Relaxed structures: F-43m GaP(110) on P63/mmc MoS2(0001)

4 cells of GaP(110) on 10 of MoS2(0001), with [001] along [1-100]; the film is strained by +3.3% and +1.2% in the plane and −0.8% along its normal. The learned potential PET-MAD placed the film on the substrate, for up to three pairs of terminations. DFT then relaxed up to 6 Å on each side of the interface, with the rest of the substrate held and the rest of the film rigid, and the same atoms of each slab alone.

The strained slab of F-43m GaP(110) alone (40 Ga and 40 P atoms), relaxed in r2SCAN+rVV10:
80
Lattice="0 5.4989 0 -15.8738 0 0 0 0 30.72" pbc="T T F"
P -13.428 3.169 6.615
P -9.461 3.167 6.617
P -5.492 3.166 6.615
P -1.524 3.166 6.615
Ga -15.413 4.282 7.194
Ga -11.444 4.282 7.195
Ga -7.475 4.28 7.195
Ga -3.507 4.279 7.194
Ga -13.422 1.907 8.631
Ga -9.454 1.905 8.631
Ga -5.485 1.905 8.631
Ga -1.517 1.905 8.63
P -15.408 0.564 8.7
P -11.441 0.565 8.699
P -7.472 0.564 8.699
P -3.504 0.563 8.699
P -13.424 3.287 10.586
P -9.455 3.286 10.586
P -5.488 3.287 10.586
P -1.52 3.285 10.585
Ga -15.407 4.643 10.616
Ga -11.438 4.644 10.616
Ga -7.47 4.643 10.617
Ga -3.502 4.643 10.617
P -15.408 0.558 12.501
P -11.439 0.558 12.501
P -7.471 0.558 12.501
P -3.502 0.558 12.501
Ga -13.424 1.907 12.501
Ga -9.455 1.907 12.501
Ga -5.487 1.907 12.501
Ga -1.518 1.907 12.501
P -13.423 3.307 14.408
P -9.455 3.307 14.408
P -5.487 3.307 14.408
P -1.518 3.307 14.408
Ga -15.408 4.657 14.408
Ga -11.439 4.657 14.408
Ga -7.471 4.657 14.408
Ga -3.502 4.657 14.408
P -15.408 0.558 16.314
P -11.439 0.558 16.314
P -7.471 0.558 16.314
P -3.502 0.558 16.314
Ga -13.424 1.907 16.314
Ga -9.455 1.907 16.314
Ga -5.487 1.907 16.314
Ga -1.518 1.907 16.314
P -13.423 3.307 18.22
P -9.455 3.307 18.22
P -5.487 3.307 18.22
P -1.518 3.307 18.22
Ga -15.408 4.657 18.22
Ga -11.439 4.657 18.22
Ga -7.471 4.657 18.22
Ga -3.502 4.657 18.22
P -15.408 0.537 20.135
P -11.439 0.537 20.135
P -7.471 0.537 20.135
P -3.502 0.537 20.135
Ga -13.422 1.895 20.105
Ga -9.453 1.895 20.105
Ga -5.485 1.895 20.105
Ga -1.516 1.895 20.105
P -13.425 3.314 22.023
P -9.456 3.314 22.023
P -5.488 3.314 22.023
P -1.519 3.314 22.023
Ga -15.407 4.655 22.09
Ga -11.438 4.655 22.09
Ga -7.47 4.655 22.09
Ga -3.502 4.655 22.09
Ga -13.43 1.531 23.526
Ga -9.461 1.531 23.526
Ga -5.493 1.531 23.526
Ga -1.524 1.531 23.526
P -15.414 0.416 24.105
P -11.446 0.416 24.105
P -7.477 0.416 24.105
P -3.509 0.416 24.105
